Relaxed crystal structures

SrMg15Ta8N24 (P1), relaxed in r2SCANh:
{"group": "P1", "cell": {"a": 7.977, "b": 10.209, "c": 7.978, "alpha": 89.97, "beta": 97.21, "gamma": 90.18}, "sites": [["Sr", "1a", 0.1656, 0.6763, 0.8178], ["Mg", "1a", 0.0804, 0.3297, 0.4193], ["Mg", "1a", 0.1717, 0.3319, 0.8303], ["Mg", "1a", 0.0784, 0.6682, 0.4008], ["Mg", "1a", 0.9183, 0.17, 0.0795], ["Mg", "1a", 0.8186, 0.8362, 0.663], ["Mg", "1a", 0.9146, 0.8374, 0.0835], ["Mg", "1a", 0.8296, 0.1712, 0.6708], ["Mg", "1a", 0.6707, 0.6675, 0.3286], ["Mg", "1a", 0.5808, 0.3298, 0.9189], ["Mg", "1a", 0.6719, 0.3241, 0.3304], ["Mg", "1a", 0.5937, 0.6689, 0.9257], ["Mg", "1a", 0.4163, 0.1701, 0.5798], ["Mg", "1a", 0.3383, 0.8331, 0.1784], ["Mg", "1a", 0.4222, 0.8336, 0.5743], ["Mg", "1a", 0.329, 0.1707, 0.1684], ["Ta", "1a", 0.0832, 0.0013, 0.4145], ["Ta", "1a", 0.1593, 0.0102, 0.8337], ["Ta", "1a", 0.8279, 0.4955, 0.6611], ["Ta", "1a", 0.9158, 0.4937, 0.0838], ["Ta", "1a", 0.5782, 0.0002, 0.9144], ["Ta", "1a", 0.6665, 0.0033, 0.3329], ["Ta", "1a", 0.3441, 0.497, 0.1732], ["Ta", "1a", 0.4215, 0.4968, 0.5778], ["N", "1a", 0.2589, -0.0003, 0.6133], ["N", "1a", 0.8632, 0.0047, 0.5097], ["N", "1a", 0.1115, 0.1557, 0.2876], ["N", "1a", 0.012, 0.8714, 0.8618], ["N", "1a", 0.112, 0.8484, 0.2843], ["N", "1a", 0.0376, 0.1654, 0.8622], ["N", "1a", -0.0036, 0.483, 0.861], ["N", "1a", 0.6114, 0.5009, 0.7635], ["N", "1a", 0.8723, 0.6553, 0.5457], ["N", "1a", 0.7856, 0.3415, 0.114], ["N", "1a", 0.8604, 0.3423, 0.5346], ["N", "1a", 0.8005, 0.6549, 0.1154], ["N", "1a", 0.7566, 0.0029, 0.1112], ["N", "1a", 0.3587, 0.0004, 0.012], ["N", "1a", 0.6089, 0.1543, 0.7869], ["N", "1a", 0.548, 0.8457, 0.3649], ["N", "1a", 0.6038, 0.8438, 0.7891], ["N", "1a", 0.5339, 0.154, 0.3618], ["N", "1a", 0.5267, 0.4898, 0.3664], ["N", "1a", 0.117, 0.4948, 0.2555], ["N", "1a", 0.3874, 0.6551, 0.0623], ["N", "1a", 0.2863, 0.3458, 0.6103], ["N", "1a", 0.3647, 0.3464, 0.0372], ["N", "1a", 0.3019, 0.6551, 0.5694]]}

Mg15HgTa8N24 (P1), relaxed in r2SCANh:
{"group": "P1", "cell": {"a": 7.959, "b": 10.127, "c": 7.962, "alpha": 90.03, "beta": 96.46, "gamma": 90.07}, "sites": [["Hg", "1a", 0.1817, 0.6803, 0.8317], ["Mg", "1a", 0.0809, 0.3303, 0.4199], ["Mg", "1a", 0.1717, 0.3316, 0.8314], ["Mg", "1a", 0.0762, 0.6695, 0.4134], ["Mg", "1a", 0.9201, 0.1695, 0.0809], ["Mg", "1a", 0.8249, 0.8305, 0.6641], ["Mg", "1a", 0.9179, 0.8318, 0.0842], ["Mg", "1a", 0.8316, 0.1701, 0.6706], ["Mg", "1a", 0.6658, 0.668, 0.3267], ["Mg", "1a", 0.5829, 0.3303, 0.9207], ["Mg", "1a", 0.672, 0.3276, 0.3315], ["Mg", "1a", 0.59, 0.6696, 0.922], ["Mg", "1a", 0.4198, 0.1693, 0.5812], ["Mg", "1a", 0.3348, 0.8334, 0.1761], ["Mg", "1a", 0.4206, 0.833, 0.5802], ["Mg", "1a", 0.3312, 0.1698, 0.1695], ["Ta", "1a", 0.0835, 0.001, 0.4155], ["Ta", "1a", 0.1648, 0.0033, 0.8335], ["Ta", "1a", 0.8322, 0.4992, 0.6633], ["Ta", "1a", 0.9174, 0.4977, 0.0839], ["Ta", "1a", 0.5825, -0.0002, 0.9158], ["Ta", "1a", 0.6667, 0.0014, 0.3337], ["Ta", "1a", 0.3382, 0.4973, 0.1706], ["Ta", "1a", 0.4179, 0.4971, 0.5831], ["N", "1a", 0.2605, 0.0006, 0.612], ["N", "1a", 0.8624, 0.0019, 0.5108], ["N", "1a", 0.1112, 0.1559, 0.2869], ["N", "1a", 0.0203, 0.8567, 0.8612], ["N", "1a", 0.1107, 0.8463, 0.2862], ["N", "1a", 0.039, 0.1582, 0.861], ["N", "1a", 0.0044, 0.4897, 0.8613], ["N", "1a", 0.6117, 0.4998, 0.7622], ["N", "1a", 0.857, 0.6548, 0.5334], ["N", "1a", 0.7875, 0.3433, 0.1127], ["N", "1a", 0.8604, 0.3436, 0.5362], ["N", "1a", 0.793, 0.655, 0.1122], ["N", "1a", 0.76, 0.0007, 0.1114], ["N", "1a", 0.3606, 0.0001, 0.0117], ["N", "1a", 0.611, 0.155, 0.7875], ["N", "1a", 0.5409, 0.8459, 0.3639], ["N", "1a", 0.6081, 0.8444, 0.7873], ["N", "1a", 0.5361, 0.1551, 0.3611], ["N", "1a", 0.5152, 0.4927, 0.3652], ["N", "1a", 0.1143, 0.4985, 0.2602], ["N", "1a", 0.386, 0.6573, 0.0599], ["N", "1a", 0.2865, 0.3436, 0.6108], ["N", "1a", 0.3629, 0.3448, 0.0369], ["N", "1a", 0.2921, 0.6563, 0.5887]]}

Mg15SnTa8N24 (P1), relaxed in r2SCANh:
{"group": "P1", "cell": {"a": 7.972, "b": 10.131, "c": 7.994, "alpha": 90.39, "beta": 96.05, "gamma": 90.27}, "sites": [["Sn", "1a", 0.1726, 0.6751, 0.8345], ["Mg", "1a", 0.0808, 0.3308, 0.4198], ["Mg", "1a", 0.1717, 0.3321, 0.8359], ["Mg", "1a", 0.0687, 0.6696, 0.4025], ["Mg", "1a", 0.9187, 0.1693, 0.0815], ["Mg", "1a", 0.8131, 0.8312, 0.6522], ["Mg", "1a", 0.9212, 0.8351, 0.0784], ["Mg", "1a", 0.8318, 0.1697, 0.6719], ["Mg", "1a", 0.6539, 0.6654, 0.3144], ["Mg", "1a", 0.5838, 0.3304, 0.9228], ["Mg", "1a", 0.6751, 0.3227, 0.3327], ["Mg", "1a", 0.5978, 0.6685, 0.9295], ["Mg", "1a", 0.4203, 0.1697, 0.5817], ["Mg", "1a", 0.3415, 0.8305, 0.181], ["Mg", "1a", 0.4158, 0.8316, 0.582], ["Mg", "1a", 0.3307, 0.1687, 0.1681], ["Ta", "1a", 0.084, 0.0021, 0.4134], ["Ta", "1a", 0.1608, 0.0041, 0.8297], ["Ta", "1a", 0.8214, 0.4975, 0.6553], ["Ta", "1a", 0.9226, 0.4968, 0.0811], ["Ta", "1a", 0.5791, -0.0017, 0.9151], ["Ta", "1a", 0.6674, 0.0019, 0.3335], ["Ta", "1a", 0.3516, 0.4943, 0.1857], ["Ta", "1a", 0.4115, 0.4967, 0.5913], ["N", "1a", 0.2585, 0.002, 0.6107], ["N", "1a", 0.8628, 0.0042, 0.5077], ["N", "1a", 0.1102, 0.1564, 0.2854], ["N", "1a", 0.0145, 0.8549, 0.8431], ["N", "1a", 0.112, 0.8482, 0.2818], ["N", "1a", 0.0377, 0.1593, 0.862], ["N", "1a", -0.0021, 0.4933, 0.8495], ["N", "1a", 0.6058, 0.5003, 0.7661], ["N", "1a", 0.853, 0.6527, 0.5292], ["N", "1a", 0.7886, 0.3447, 0.1128], ["N", "1a", 0.8596, 0.3405, 0.5345], ["N", "1a", 0.8073, 0.6559, 0.1129], ["N", "1a", 0.757, -0.0009, 0.1084], ["N", "1a", 0.355, -0.0035, 0.0083], ["N", "1a", 0.6095, 0.1534, 0.7877], ["N", "1a", 0.5443, 0.8481, 0.3738], ["N", "1a", 0.6033, 0.8417, 0.7878], ["N", "1a", 0.5338, 0.1534, 0.3595], ["N", "1a", 0.5201, 0.48, 0.3859], ["N", "1a", 0.1176, 0.4983, 0.2562], ["N", "1a", 0.4341, 0.6521, 0.1074], ["N", "1a", 0.2825, 0.342, 0.6146], ["N", "1a", 0.3657, 0.3454, 0.0393], ["N", "1a", 0.2761, 0.6563, 0.5906]]}

Mg16Ta7VN24 (Pm), no spin, relaxed in r2SCANh:
{"group": "Pm", "cell": {"a": 7.887, "b": 10.076, "c": 7.888, "beta": 97.19}, "sites": [["Mg", "2c", 0, 0.1704, 0], ["Mg", "2c", 0.0875, 0.1712, 0.4114], ["Mg", "2c", 0.2514, 0.3338, 0.7506], ["Mg", "2c", 0.3378, 0.3349, 0.1614], ["Mg", "2c", 0.499, 0.1698, 0.4998], ["Mg", "2c", 0.5901, 0.173, 0.9104], ["Mg", "2c", 0.7439, 0.3326, 0.2462], ["Mg", "2c", 0.8353, 0.3311, 0.6621], ["Ta", "1a", 0.254, 0, 0.7474], ["Ta", "1a", 0.3352, 0, 0.1648], ["Ta", "1a", 0.7531, 0, 0.2458], ["Ta", "1a", 0.8351, 0, 0.6648], ["Ta", "1b", 0.0801, 0.5, 0.4123], ["Ta", "1b", 0.5028, 0.5, 0.5047], ["Ta", "1b", 0.9948, 0.5, 0.9918], ["V", "1b", 0.5847, 0.5, 0.9181], ["N", "1a", 0.0334, 0, 0.8454], ["N", "1a", 0.4349, 0, 0.9451], ["N", "1a", 0.533, 0, 0.3449], ["N", "1a", 0.9337, 0, 0.4439], ["N", "1b", 0.1753, 0.5, 0.1898], ["N", "1b", 0.2775, 0.5, 0.5918], ["N", "1b", 0.6787, 0.5, 0.7083], ["N", "1b", 0.7722, 0.5, 0.087], ["N", "2c", 0.0319, 0.3439, 0.8668], ["N", "2c", 0.2089, 0.1574, 0.1928], ["N", "2c", 0.2818, 0.1572, 0.6208], ["N", "2c", 0.4658, 0.355, 0.9432], ["N", "2c", 0.5293, 0.3458, 0.3722], ["N", "2c", 0.7067, 0.1556, 0.6925], ["N", "2c", 0.7807, 0.1566, 0.1183], ["N", "2c", 0.9517, 0.3445, 0.441]]}

Mg16Ta7NbN24 (Pm), relaxed in r2SCANh:
{"group": "Pm", "cell": {"a": 7.918, "b": 10.111, "c": 7.919, "beta": 97.09}, "sites": [["Mg", "2c", 0, 0.1697, 0], ["Mg", "2c", 0.0889, 0.1696, 0.4113], ["Mg", "2c", 0.2493, 0.3305, 0.7493], ["Mg", "2c", 0.3384, 0.3305, 0.1617], ["Mg", "2c", 0.5002, 0.1697, 0.5], ["Mg", "2c", 0.5891, 0.1696, 0.9112], ["Mg", "2c", 0.7503, 0.3305, 0.2501], ["Mg", "2c", 0.8387, 0.3305, 0.6614], ["Ta", "1a", 0.2536, 0, 0.7465], ["Ta", "1a", 0.3352, 0, 0.1647], ["Ta", "1a", 0.7534, 0, 0.2463], ["Ta", "1a", 0.8352, 0, 0.6646], ["Ta", "1b", 0.0031, 0.5, 0.9963], ["Ta", "1b", 0.0852, 0.5, 0.4145], ["Ta", "1b", 0.5038, 0.5, 0.4963], ["Nb", "1b", 0.584, 0.5, 0.9146], ["N", "1a", 0.033, 0, 0.8438], ["N", "1a", 0.4328, 0, 0.9442], ["N", "1a", 0.5329, 0, 0.3438], ["N", "1a", 0.9326, 0, 0.4441], ["N", "1b", 0.1827, 0.5, 0.194], ["N", "1b", 0.2831, 0.5, 0.5938], ["N", "1b", 0.6831, 0.5, 0.6932], ["N", "1b", 0.7835, 0.5, 0.0944], ["N", "2c", 0.0315, 0.3442, 0.8688], ["N", "2c", 0.2075, 0.1557, 0.1927], ["N", "2c", 0.2817, 0.1557, 0.6188], ["N", "2c", 0.4573, 0.3448, 0.9426], ["N", "2c", 0.5315, 0.3442, 0.3684], ["N", "2c", 0.7075, 0.1557, 0.6928], ["N", "2c", 0.7814, 0.1557, 0.1186], ["N", "2c", 0.9578, 0.3442, 0.443]]}

PbMg15Ta8N24 (P1), relaxed in r2SCANh:
{"group": "P1", "cell": {"a": 7.984, "b": 10.19, "c": 7.99, "alpha": 90.08, "beta": 96.72, "gamma": 90.16}, "sites": [["Pb", "1a", 0.1734, 0.6762, 0.8274], ["Mg", "1a", 0.081, 0.33, 0.4198], ["Mg", "1a", 0.1735, 0.3328, 0.8318], ["Mg", "1a", 0.0761, 0.669, 0.4032], ["Mg", "1a", 0.9193, 0.1697, 0.0802], ["Mg", "1a", 0.8188, 0.8345, 0.6609], ["Mg", "1a", 0.916, 0.8365, 0.0839], ["Mg", "1a", 0.8313, 0.1711, 0.672], ["Mg", "1a", 0.6651, 0.6672, 0.3244], ["Mg", "1a", 0.5829, 0.3303, 0.9207], ["Mg", "1a", 0.6737, 0.3233, 0.3318], ["Mg", "1a", 0.5961, 0.6694, 0.926], ["Mg", "1a", 0.418, 0.17, 0.5808], ["Mg", "1a", 0.3391, 0.8343, 0.1806], ["Mg", "1a", 0.4212, 0.8341, 0.5773], ["Mg", "1a", 0.3301, 0.1705, 0.1687], ["Ta", "1a", 0.0835, 0.0019, 0.4145], ["Ta", "1a", 0.1605, 0.0095, 0.8331], ["Ta", "1a", 0.8273, 0.4965, 0.6599], ["Ta", "1a", 0.9174, 0.4944, 0.0843], ["Ta", "1a", 0.5791, 0, 0.9152], ["Ta", "1a", 0.6672, 0.0033, 0.3336], ["Ta", "1a", 0.3461, 0.4961, 0.1775], ["Ta", "1a", 0.4206, 0.4963, 0.5806], ["N", "1a", 0.2586, 0.0011, 0.6123], ["N", "1a", 0.8632, 0.0048, 0.5094], ["N", "1a", 0.1112, 0.1561, 0.2868], ["N", "1a", 0.0099, 0.8705, 0.8592], ["N", "1a", 0.1113, 0.8485, 0.2841], ["N", "1a", 0.0393, 0.165, 0.8621], ["N", "1a", -0.004, 0.4835, 0.8592], ["N", "1a", 0.6106, 0.5009, 0.7636], ["N", "1a", 0.8649, 0.6547, 0.5394], ["N", "1a", 0.7866, 0.3422, 0.1144], ["N", "1a", 0.8603, 0.3422, 0.5349], ["N", "1a", 0.8009, 0.655, 0.1144], ["N", "1a", 0.7565, 0.0022, 0.1108], ["N", "1a", 0.3579, -0.0001, 0.0112], ["N", "1a", 0.6094, 0.1544, 0.7876], ["N", "1a", 0.5468, 0.8469, 0.3668], ["N", "1a", 0.6041, 0.8439, 0.7887], ["N", "1a", 0.5339, 0.154, 0.3613], ["N", "1a", 0.5256, 0.4865, 0.3703], ["N", "1a", 0.1169, 0.4957, 0.2558], ["N", "1a", 0.4003, 0.6556, 0.0746], ["N", "1a", 0.2858, 0.345, 0.6105], ["N", "1a", 0.3654, 0.3469, 0.0379], ["N", "1a", 0.2985, 0.6556, 0.5697]]}

Mg15CdTa8N24 (P1), relaxed in r2SCANh:
{"group": "P1", "cell": {"a": 7.949, "b": 10.128, "c": 7.953, "alpha": 90.02, "beta": 96.66, "gamma": 90.04}, "sites": [["Cd", "1a", 0.1736, 0.6729, 0.8311], ["Mg", "1a", 0.0807, 0.3302, 0.4198], ["Mg", "1a", 0.171, 0.3305, 0.8311], ["Mg", "1a", 0.0782, 0.6695, 0.4145], ["Mg", "1a", 0.9196, 0.1694, 0.0807], ["Mg", "1a", 0.8263, 0.8311, 0.6659], ["Mg", "1a", 0.9179, 0.832, 0.0829], ["Mg", "1a", 0.8309, 0.1699, 0.6702], ["Mg", "1a", 0.6675, 0.6685, 0.3282], ["Mg", "1a", 0.5819, 0.3303, 0.9201], ["Mg", "1a", 0.6708, 0.328, 0.3312], ["Mg", "1a", 0.5874, 0.6696, 0.9214], ["Mg", "1a", 0.4191, 0.1694, 0.5809], ["Mg", "1a", 0.3338, 0.8326, 0.1741], ["Mg", "1a", 0.4204, 0.8322, 0.5798], ["Mg", "1a", 0.3306, 0.1697, 0.1694], ["Ta", "1a", 0.0835, 0.0007, 0.4155], ["Ta", "1a", 0.1644, 0.0027, 0.8336], ["Ta", "1a", 0.832, 0.499, 0.6636], ["Ta", "1a", 0.9165, 0.4978, 0.0844], ["Ta", "1a", 0.5824, 0, 0.9156], ["Ta", "1a", 0.6662, 0.0011, 0.3337], ["Ta", "1a", 0.3374, 0.4981, 0.1694], ["Ta", "1a", 0.4174, 0.4981, 0.5827], ["N", "1a", 0.261, 0.0003, 0.6123], ["N", "1a", 0.8625, 0.0015, 0.5112], ["N", "1a", 0.1112, 0.1557, 0.2872], ["N", "1a", 0.0252, 0.854, 0.8614], ["N", "1a", 0.111, 0.8459, 0.2864], ["N", "1a", 0.0381, 0.1579, 0.8613], ["N", "1a", 0.0059, 0.4912, 0.862], ["N", "1a", 0.612, 0.4999, 0.7624], ["N", "1a", 0.8597, 0.6551, 0.5357], ["N", "1a", 0.7871, 0.3434, 0.1127], ["N", "1a", 0.8604, 0.3437, 0.5364], ["N", "1a", 0.792, 0.6551, 0.1122], ["N", "1a", 0.7603, 0.0007, 0.1119], ["N", "1a", 0.3611, 0, 0.012], ["N", "1a", 0.6108, 0.1552, 0.7875], ["N", "1a", 0.5404, 0.8453, 0.3632], ["N", "1a", 0.6089, 0.8444, 0.7876], ["N", "1a", 0.5361, 0.1551, 0.3613], ["N", "1a", 0.5156, 0.4949, 0.3645], ["N", "1a", 0.1142, 0.4987, 0.2608], ["N", "1a", 0.3784, 0.6566, 0.053], ["N", "1a", 0.2867, 0.3441, 0.6111], ["N", "1a", 0.3626, 0.3447, 0.0372], ["N", "1a", 0.2919, 0.6562, 0.5947]]}

Mg15ZnTa8N24 (P1), relaxed in r2SCANh:
{"group": "P1", "cell": {"a": 7.917, "b": 10.09, "c": 7.915, "alpha": 89.99, "beta": 96.78, "gamma": 90}, "sites": [["Zn", "1a", 0.175, 0.6722, 0.8344], ["Mg", "1a", 0.0802, 0.3306, 0.4189], ["Mg", "1a", 0.1688, 0.3309, 0.8303], ["Mg", "1a", 0.0792, 0.6698, 0.4219], ["Mg", "1a", 0.9193, 0.1695, 0.0805], ["Mg", "1a", 0.8314, 0.8288, 0.6689], ["Mg", "1a", 0.9197, 0.8292, 0.0804], ["Mg", "1a", 0.8307, 0.1694, 0.669], ["Mg", "1a", 0.6671, 0.6696, 0.3289], ["Mg", "1a", 0.5807, 0.3306, 0.9193], ["Mg", "1a", 0.6692, 0.3311, 0.3306], ["Mg", "1a", 0.58, 0.6698, 0.918], ["Mg", "1a", 0.4196, 0.1694, 0.5805], ["Mg", "1a", 0.3297, 0.8308, 0.1693], ["Mg", "1a", 0.4187, 0.8303, 0.5815], ["Mg", "1a", 0.3307, 0.1695, 0.169], ["Ta", "1a", 0.0834, -0.0001, 0.4155], ["Ta", "1a", 0.1661, -0.0014, 0.8334], ["Ta", "1a", 0.8343, 0.5009, 0.6655], ["Ta", "1a", 0.9157, 0.5009, 0.0832], ["Ta", "1a", 0.5842, -0.0002, 0.9155], ["Ta", "1a", 0.6653, -0.0003, 0.3337], ["Ta", "1a", 0.3323, 0.5002, 0.1649], ["Ta", "1a", 0.4143, 0.5001, 0.5845], ["N", "1a", 0.2627, -0.0002, 0.6125], ["N", "1a", 0.8625, -0.0005, 0.5127], ["N", "1a", 0.1114, 0.1557, 0.2872], ["N", "1a", 0.0388, 0.8412, 0.8611], ["N", "1a", 0.1109, 0.8438, 0.2878], ["N", "1a", 0.0377, 0.1542, 0.8611], ["N", "1a", 0.014, 0.5016, 0.8625], ["N", "1a", 0.6124, 0.4999, 0.7619], ["N", "1a", 0.8572, 0.6554, 0.534], ["N", "1a", 0.7879, 0.3447, 0.111], ["N", "1a", 0.8615, 0.3446, 0.5378], ["N", "1a", 0.7859, 0.6558, 0.1103], ["N", "1a", 0.763, -0.0005, 0.1126], ["N", "1a", 0.3628, -0.0002, 0.0123], ["N", "1a", 0.6116, 0.1558, 0.7875], ["N", "1a", 0.5359, 0.8445, 0.3614], ["N", "1a", 0.6119, 0.8444, 0.7868], ["N", "1a", 0.5378, 0.1559, 0.3611], ["N", "1a", 0.5099, 0.5002, 0.3624], ["N", "1a", 0.1121, 0.501, 0.2632], ["N", "1a", 0.3625, 0.6567, 0.0379], ["N", "1a", 0.2873, 0.3439, 0.6113], ["N", "1a", 0.3609, 0.3443, 0.037], ["N", "1a", 0.2852, 0.6558, 0.6158]]}

CaMg15Ta8N24 (P1), relaxed in r2SCANh:
{"group": "P1", "cell": {"a": 7.952, "b": 10.186, "c": 7.95, "alpha": 90, "beta": 97.45, "gamma": 90.03}, "sites": [["Ca", "1a", 0.1606, 0.6719, 0.8174], ["Mg", "1a", 0.0801, 0.3295, 0.4189], ["Mg", "1a", 0.171, 0.3303, 0.8301], ["Mg", "1a", 0.0802, 0.6687, 0.4071], ["Mg", "1a", 0.9185, 0.1696, 0.0794], ["Mg", "1a", 0.8234, 0.8344, 0.6656], ["Mg", "1a", 0.916, 0.8342, 0.0821], ["Mg", "1a", 0.8297, 0.1703, 0.6695], ["Mg", "1a", 0.6722, 0.6683, 0.3309], ["Mg", "1a", 0.5804, 0.3296, 0.9187], ["Mg", "1a", 0.6698, 0.3262, 0.3297], ["Mg", "1a", 0.5872, 0.6691, 0.9223], ["Mg", "1a", 0.4172, 0.1699, 0.5796], ["Mg", "1a", 0.3346, 0.8315, 0.1728], ["Mg", "1a", 0.4213, 0.8326, 0.5761], ["Mg", "1a", 0.3293, 0.1701, 0.1686], ["Ta", "1a", 0.0835, 0.0006, 0.4146], ["Ta", "1a", 0.1623, 0.0062, 0.8338], ["Ta", "1a", 0.8299, 0.4961, 0.663], ["Ta", "1a", 0.9152, 0.4954, 0.0844], ["Ta", "1a", 0.5808, 0.0002, 0.9146], ["Ta", "1a", 0.6659, 0.0017, 0.3329], ["Ta", "1a", 0.3398, 0.4982, 0.1689], ["Ta", "1a", 0.4193, 0.4979, 0.5794], ["N", "1a", 0.2612, 0, 0.6134], ["N", "1a", 0.8636, 0.0025, 0.511], ["N", "1a", 0.112, 0.1554, 0.2878], ["N", "1a", 0.0227, 0.8615, 0.8628], ["N", "1a", 0.1126, 0.8467, 0.2858], ["N", "1a", 0.0381, 0.1614, 0.8621], ["N", "1a", 0.0019, 0.4867, 0.8628], ["N", "1a", 0.6125, 0.5, 0.7634], ["N", "1a", 0.8722, 0.6552, 0.5459], ["N", "1a", 0.7864, 0.3422, 0.114], ["N", "1a", 0.8608, 0.3425, 0.5355], ["N", "1a", 0.7954, 0.6548, 0.1146], ["N", "1a", 0.7599, 0.0017, 0.1124], ["N", "1a", 0.3617, 0.0005, 0.0129], ["N", "1a", 0.6107, 0.1548, 0.7874], ["N", "1a", 0.5446, 0.8445, 0.3632], ["N", "1a", 0.6081, 0.8443, 0.7888], ["N", "1a", 0.5357, 0.1543, 0.3622], ["N", "1a", 0.5221, 0.4946, 0.3646], ["N", "1a", 0.1162, 0.4963, 0.2589], ["N", "1a", 0.3744, 0.6548, 0.0493], ["N", "1a", 0.2871, 0.3453, 0.611], ["N", "1a", 0.3642, 0.345, 0.0378], ["N", "1a", 0.2979, 0.6558, 0.5855]]}
